Relaxed structures: I4/mmm Ba2ZnN2(101) on C2/m BiSe2(10-1)

2 cells of Ba2ZnN2(101) on 1 of BiSe2(10-1), with [010] along [010]; the film is strained by +0.4% and −0.8% in the plane and +0.6% along its normal. The learned potential PET-MAD placed the film on the substrate, for up to three pairs of terminations. DFT then relaxed up to 6 Å on each side of the interface, with the rest of the substrate held and the rest of the film rigid, and the same atoms of each slab alone.

The interface (24 Ba, 16 Bi, 24 N, 32 Se and 12 Zn atoms), relaxed in r2SCAN+rVV10:
108
Lattice="4.1622 0 0 0 13.4542 0 0 0 60.48" pbc="T T F"
Se 4.155 5.609 6.721
Bi 0.011 1.251 7.103
Se 4.151 12.259 7.734
Bi 2.064 6.585 8.281
Se 4.159 8.804 8.251
Se 2.091 1.563 8.962
Se 2.083 3.751 9.825
Se 0.003 9.661 10.46
Bi 2.079 11.797 10.527
Se 0.001 6.314 10.991
Se 0.001 0.224 11.547
Bi 0 3.767 11.927
Bi 2.081 7.381 12.796
Se 2.081 10.905 13.175
Se 2.081 4.823 13.747
Bi 0 12.743 14.105
Se 2.081 1.449 14.218
Se 0 7.417 14.885
Se 0 9.574 15.842
Se 2.081 2.087 16.509
Bi 0 4.247 16.622
Se 2.081 12.167 16.98
Se 2.081 6.086 17.552
Bi 2.081 9.61 17.932
Bi 0 13.224 18.8
Se 0 3.294 19.179
Se 0 10.666 19.752
Bi 2.081 5.132 20.109
Se 0 7.292 20.223
Se 2.081 13.26 20.89
Se 2.081 1.963 21.846
Se 0 7.931 22.513
Bi 2.081 10.09 22.627
Se 0 4.556 22.984
Se 0 11.929 23.557
Bi 0 1.998 23.936
Bi 1.868 5.801 24.727
Se 2.089 9.118 25.203
Se 2.123 3.214 25.673
Bi 0.058 10.995 26.186
Se 2.096 13.093 26.165
Se 4.082 5.865 26.889
Bi 0.168 2.968 28.017
Se 2.152 0.769 28.241
Se 0.868 7.508 28.366
Se 0.396 11.256 29.358
Se 2.194 3.624 29.816
Bi 3.164 9.051 29.966
Ba 0.165 5.797 31.321
Ba 2.36 13.064 31.402
N 4.033 8.572 31.9
Zn 0.189 10.311 32.512
Zn 2.249 3.531 32.816
N 2.306 1.745 32.877
N 2.206 5.373 33.121
N 0.334 11.957 33.222
Ba 2.208 7.764 33.993
Ba 0.228 0.978 34.233
Ba 0.153 4.746 35.26
Ba 2.301 11.521 35.281
N 0.116 7.273 35.947
N 2.271 0.457 36.286
Zn 2.259 2.228 36.657
Zn 0.178 8.956 36.657
N 2.261 3.932 37.278
N 0.18 10.659 37.278
Ba 2.261 6.42 38.025
Ba 0.18 13.147 38.025
Ba 0.178 3.51 39.257
Ba 2.259 10.237 39.257
N 0.176 5.999 39.995
N 2.257 12.726 39.995
Zn 2.259 0.971 40.627
Zn 0.178 7.699 40.627
N 2.261 2.675 41.248
N 0.18 9.402 41.248
Ba 2.261 5.163 41.996
Ba 0.18 11.89 41.996
Ba 0.178 2.253 43.227
Ba 2.259 8.98 43.227
N 0.176 4.742 43.965
N 2.257 11.469 43.965
Zn 0.178 6.441 44.598
Zn 2.259 13.169 44.598
N 2.261 1.418 45.219
N 0.18 8.145 45.219
Ba 2.261 3.906 45.966
Ba 0.18 10.633 45.966
Ba 0.178 0.996 47.198
Ba 2.259 7.723 47.198
N 0.176 3.485 47.936
N 2.257 10.212 47.936
Zn 0.178 5.184 48.569
Zn 2.259 11.912 48.569
N 2.258 0.219 49.046
N 0.177 6.946 49.046
Ba 2.264 2.559 49.949
Ba 0.183 9.286 49.949
Ba 2.259 6.259 51.101
Ba 0.178 12.986 51.101
N 0.175 1.96 52.283
N 2.256 8.687 52.283
Zn 0.18 3.778 52.601
N 0.178 5.573 52.644
Zn 2.261 10.505 52.601
N 2.26 12.3 52.644
Ba 2.262 1.067 53.783
Ba 0.181 7.794 53.783

The strained slab of I4/mmm Ba2ZnN2(101) alone (24 Ba, 24 N and 12 Zn atoms), relaxed in r2SCAN+rVV10:
60
Lattice="4.1622 0 0 0 13.4542 0 0 0 35.84" pbc="T T F"
Ba 0.186 6.266 6.767
Ba 2.27 12.993 6.768
N 2.266 1.785 7.854
Zn 2.267 3.581 7.924
N 0.185 8.512 7.853
Zn 0.187 10.308 7.925
N 2.267 5.405 8.251
N 0.19 12.132 8.253
Ba 0.186 1.106 9.428
Ba 2.267 7.832 9.428
Ba 0.185 4.782 10.585
Ba 2.263 11.509 10.585
N 2.264 0.432 11.475
N 0.182 7.16 11.475
Zn 2.264 2.184 11.968
Zn 0.183 8.911 11.968
N 2.266 3.888 12.588
N 0.185 10.615 12.588
Ba 2.267 6.376 13.336
Ba 0.186 13.103 13.336
Ba 0.183 3.465 14.568
Ba 2.264 10.193 14.568
N 0.181 5.955 15.306
N 2.262 12.682 15.306
Zn 2.264 0.927 15.938
Zn 0.183 7.654 15.938
N 2.266 2.631 16.559
N 0.185 9.358 16.559
Ba 2.267 5.119 17.307
Ba 0.186 11.846 17.307
Ba 0.183 2.208 18.538
Ba 2.264 8.936 18.538
N 0.181 4.698 19.276
N 2.262 11.425 19.276
Zn 0.183 6.397 19.909
Zn 2.264 13.124 19.909
N 2.266 1.374 20.529
N 0.185 8.101 20.529
Ba 2.267 3.862 21.277
Ba 0.186 10.589 21.277
Ba 0.183 0.952 22.509
Ba 2.264 7.679 22.509
N 0.181 3.441 23.247
N 2.262 10.168 23.247
Zn 0.183 5.14 23.879
Zn 2.264 11.867 23.879
N 2.263 0.175 24.357
N 0.182 6.902 24.357
Ba 2.269 2.514 25.259
Ba 0.188 9.242 25.259
Ba 2.264 6.215 26.412
Ba 0.183 12.942 26.412
N 0.18 1.916 27.594
N 2.262 8.643 27.594
Zn 0.185 3.734 27.912
Zn 2.266 10.461 27.912
N 0.184 5.529 27.954
N 2.265 12.256 27.954
Ba 2.267 1.022 29.094
Ba 0.186 7.749 29.094
